Relaxed structures from a DFT study of these cases:
- a (001) superlattice of rock-salt SrO and BaO; 2 and 1 cation planes in turn, stress-free
- rock-salt BaO; stress-free

They can include metastable forms, forms that only their symmetry keeps from distorting, and reference structures, such as a clean host or a free molecule. Many lattices were held, and may come from another functional. Learned potentials proposed many of the starting structures, and made any amorphous part.

A crystal, started in the rock salt structure (BaSr2O3), relaxed in PBEsol with the lattice free:
{"group": "I4/mmm", "cell": {"a": 3.725, "c": 15.764}, "sites": [["Ba", "2b", 0, 0, 0.5], ["O", "2a", 0, 0, 0], ["O", "4e", 0, 0, 0.3273], ["Sr", "4e", 0, 0, 0.1697]]}

A crystal, started in the rock salt structure (BaSr2O3), relaxed in r2SCAN+rVV10 with the lattice free:
{"group": "I4/mmm", "cell": {"a": 3.74, "c": 15.826}, "sites": [["Ba", "2b", 0, 0, 0.5], ["O", "2a", 0, 0, 0], ["O", "4e", 0, 0, 0.3272], ["Sr", "4e", 0, 0, 0.1696]]}

A crystal, started in the rock salt structure (BaSr2O3), relaxed in LDA with the lattice free:
{"group": "I4/mmm", "cell": {"a": 3.686, "c": 15.599}, "sites": [["Ba", "2b", 0, 0, 0.5], ["O", "2a", 0, 0, 0], ["O", "4e", 0, 0, 0.3272], ["Sr", "4e", 0, 0, 0.1696]]}
